Relaxed structures: Pmmn Cu3Al(100) on P42/mnm CoF2(100)

3 cells of Cu3Al(100) on 5 of CoF2(100), with [001] along [010]; the film is strained by +4.0% and +3.0% in the plane and −1.8% along its normal. The learned potential PET-MAD placed the film on the substrate, for up to three pairs of terminations. DFT then relaxed up to 6 Å on each side of the interface, with the rest of the substrate held and the rest of the film rigid, and the same atoms of each slab alone.

The interface (18 Al, 40 Co, 54 Cu and 80 F atoms), relaxed in r2SCAN+rVV10:
192
Lattice="0 4.6316 0 -15.8944 0 0 0 0 43.2" pbc="T T F"
F -12.718 1.695 6.674
F -9.539 1.695 6.674
F -6.36 1.695 6.674
F -3.182 1.695 6.674
F -0.003 1.695 6.674
Co -14.307 2.273 7.629
Co -11.128 2.273 7.629
Co -7.949 2.273 7.629
Co -4.77 2.273 7.629
Co -1.591 2.273 7.629
F -12.716 3.332 8.506
F -9.537 3.332 8.506
F -6.358 3.332 8.506
F -3.179 3.332 8.506
F 0 3.332 8.506
F -14.306 0.962 9.126
F -11.127 0.962 9.126
F -7.948 0.962 9.126
F -4.769 0.962 9.126
F -1.59 0.962 9.126
Co -12.716 0.003 10.006
Co -9.537 0.003 10.006
Co -6.358 0.003 10.006
Co -3.18 0.003 10.006
Co -0.001 0.003 10.006
F -14.306 3.704 10.905
F -11.127 3.704 10.905
F -7.948 3.704 10.905
F -4.77 3.704 10.905
F -1.591 3.704 10.905
F -12.715 1.393 11.441
F -9.537 1.393 11.441
F -6.358 1.393 11.441
F -3.179 1.393 11.441
F 0 1.393 11.441
Co -14.305 2.316 12.347
Co -11.126 2.316 12.347
Co -7.947 2.316 12.347
Co -4.768 2.316 12.347
Co -1.589 2.316 12.347
F -12.716 3.226 13.257
F -9.537 3.226 13.257
F -6.358 3.226 13.257
F -3.179 3.226 13.257
F 0 3.226 13.257
F -14.305 0.91 13.753
F -11.126 0.91 13.753
F -7.947 0.91 13.753
F -4.768 0.91 13.753
F -1.589 0.91 13.753
Co -12.716 0 14.663
Co -9.537 0 14.663
Co -6.358 0 14.663
Co -3.179 0 14.663
Co 0 0 14.663
F -14.305 3.721 15.573
F -11.126 3.721 15.573
F -7.947 3.721 15.573
F -4.768 3.721 15.573
F -1.589 3.721 15.573
F -12.716 1.405 16.068
F -9.537 1.405 16.068
F -6.358 1.405 16.068
F -3.179 1.405 16.068
F 0 1.405 16.068
Co -14.305 2.316 16.979
Co -11.126 2.316 16.979
Co -7.947 2.316 16.979
Co -4.768 2.316 16.979
Co -1.589 2.316 16.979
F -12.716 3.226 17.889
F -9.537 3.226 17.889
F -6.358 3.226 17.889
F -3.179 3.226 17.889
F 0 3.226 17.889
F -14.305 0.91 18.384
F -11.126 0.91 18.384
F -7.947 0.91 18.384
F -4.768 0.91 18.384
F -1.589 0.91 18.384
Co -12.716 0 19.294
Co -9.537 0 19.294
Co -6.358 0 19.294
Co -3.179 0 19.294
Co 0 0 19.294
F -1.589 3.671 20.096
F -14.276 3.678 20.175
F -11.133 3.69 20.191
F -7.94 3.69 20.191
F -4.797 3.677 20.174
F -15.875 1.347 20.758
F -3.197 1.347 20.759
F -12.715 1.365 20.765
F -9.536 1.358 20.755
F -6.358 1.366 20.765
Co -14.293 2.31 21.648
Co -11.125 2.301 21.635
Co -7.947 2.301 21.636
Co -4.779 2.31 21.648
Co -1.589 2.349 21.564
F -15.889 3.375 22.273
F -3.183 3.375 22.273
F -9.537 3.304 22.396
F -12.687 3.199 22.591
F -6.385 3.199 22.59
F -11.158 0.815 23.058
F -7.914 0.817 23.059
F -14.257 0.868 23.12
F -4.816 0.866 23.119
F -1.589 1.036 23.072
Co -9.536 0.031 23.936
Co -3.143 0.017 23.863
Co -0.035 0.017 23.862
Co -12.692 4.557 24.056
Co -6.381 4.556 24.057
F -1.589 3.426 24.314
F -14.566 3.175 24.43
F -4.504 3.173 24.431
F -10.762 2.944 24.623
F -8.301 2.955 24.618
Al -9.529 2.813 25.963
Al -14.82 2.992 26.175
Al -4.244 2.991 26.174
Cu -10.847 0.576 26.26
Cu -8.215 0.578 26.26
Cu -13.431 0.695 26.34
Cu -5.633 0.694 26.34
Cu -1.585 3.009 26.312
Cu -2.959 0.707 26.362
Cu -0.212 0.707 26.362
Cu -12.284 3.048 26.355
Cu -6.781 3.047 26.357
Cu -10.835 2.197 28.223
Cu -8.229 2.197 28.224
Cu -9.532 4.453 28.24
Cu -13.544 2.213 28.307
Cu -5.519 2.213 28.307
Cu -2.906 2.256 28.3
Cu -0.263 2.256 28.299
Cu -14.812 4.537 28.343
Cu -4.252 4.537 28.343
Al -1.585 4.554 28.345
Al -12.164 4.54 28.352
Al -6.899 4.54 28.352
Cu -10.833 0.694 30.329
Cu -8.23 0.694 30.329
Cu -2.914 0.7 30.345
Cu -0.255 0.7 30.345
Cu -12.169 2.962 30.34
Al -9.532 2.992 30.33
Cu -6.892 2.962 30.34
Cu -13.484 0.692 30.359
Cu -5.579 0.693 30.359
Al -14.826 2.997 30.359
Al -4.237 2.997 30.36
Cu -1.583 2.99 30.367
Cu -13.508 2.211 32.387
Cu -10.851 2.209 32.39
Cu -8.21 2.211 32.387
Cu -5.553 2.209 32.39
Cu -2.912 2.211 32.387
Cu -0.255 2.209 32.39
Cu -14.831 4.532 32.39
Al -12.181 4.539 32.388
Cu -9.533 4.532 32.39
Al -6.883 4.539 32.388
Cu -4.235 4.532 32.39
Al -1.585 4.539 32.388
Cu -13.498 0.678 34.416
Cu -10.864 0.682 34.418
Cu -8.2 0.678 34.416
Cu -5.566 0.682 34.418
Cu -2.902 0.678 34.416
Cu -0.268 0.682 34.418
Al -14.831 2.991 34.431
Cu -12.183 3.001 34.407
Al -9.533 2.991 34.431
Cu -6.885 3.001 34.407
Al -4.234 2.991 34.431
Cu -1.587 3.001 34.407
Cu -13.494 2.214 36.434
Cu -10.859 2.216 36.435
Cu -8.196 2.214 36.434
Cu -5.561 2.216 36.435
Cu -2.898 2.214 36.434
Cu -0.263 2.216 36.435
Cu -14.829 4.533 36.436
Cu -9.531 4.533 36.436
Cu -4.232 4.533 36.436
Al -12.18 4.526 36.515
Al -6.882 4.526 36.515
Al -1.583 4.526 36.515

The strained slab of Pmmn Cu3Al(100) alone (18 Al and 54 Cu atoms), relaxed in r2SCAN+rVV10:
72
Lattice="0 4.6316 0 -15.8944 0 0 0 0 24" pbc="T T F"
Al -14.827 3.004 6.831
Al -9.53 3.005 6.831
Al -4.231 3.006 6.831
Cu -13.512 0.672 6.925
Cu -10.845 0.672 6.925
Cu -8.215 0.672 6.925
Cu -5.546 0.673 6.925
Cu -2.916 0.673 6.925
Cu -0.248 0.671 6.925
Cu -12.179 2.979 6.93
Cu -6.88 2.981 6.93
Cu -1.582 2.981 6.93
Cu -13.52 2.216 8.932
Cu -10.838 2.216 8.932
Cu -8.221 2.217 8.932
Cu -5.539 2.217 8.932
Cu -2.923 2.217 8.932
Cu -0.242 2.216 8.932
Al -12.179 4.538 8.929
Al -6.88 4.54 8.929
Al -1.583 4.539 8.93
Cu -14.828 4.53 8.959
Cu -9.53 4.53 8.959
Cu -4.232 4.531 8.959
Cu -13.498 0.683 10.973
Cu -10.86 0.683 10.973
Cu -8.2 0.683 10.973
Cu -5.562 0.684 10.974
Cu -2.902 0.684 10.974
Cu -0.264 0.683 10.973
Al -14.828 2.991 10.982
Cu -12.178 2.976 10.975
Al -9.53 2.991 10.983
Cu -6.88 2.977 10.975
Al -4.232 2.991 10.983
Cu -1.582 2.977 10.975
Cu -13.506 2.207 13.014
Cu -10.849 2.204 13.018
Cu -8.208 2.207 13.014
Cu -5.551 2.204 13.018
Cu -2.91 2.207 13.014
Cu -0.253 2.204 13.018
Cu -14.829 4.528 13.018
Al -12.179 4.534 13.016
Cu -9.531 4.528 13.018
Al -6.88 4.534 13.016
Cu -4.233 4.528 13.018
Al -1.582 4.534 13.016
Cu -13.496 0.674 15.043
Cu -10.862 0.677 15.046
Cu -8.198 0.674 15.043
Cu -5.564 0.677 15.046
Cu -2.9 0.674 15.043
Cu -0.266 0.677 15.046
Cu -12.181 2.996 15.035
Cu -6.883 2.996 15.035
Cu -1.585 2.996 15.035
Al -14.829 2.986 15.059
Al -9.53 2.986 15.059
Al -4.232 2.986 15.059
Cu -13.492 2.209 17.062
Cu -10.857 2.211 17.063
Cu -8.194 2.209 17.062
Cu -5.559 2.211 17.063
Cu -2.895 2.209 17.062
Cu -0.261 2.211 17.063
Cu -14.827 4.529 17.064
Al -12.178 4.521 17.143
Cu -9.528 4.529 17.064
Al -6.879 4.521 17.143
Cu -4.23 4.529 17.064
Al -1.581 4.521 17.143
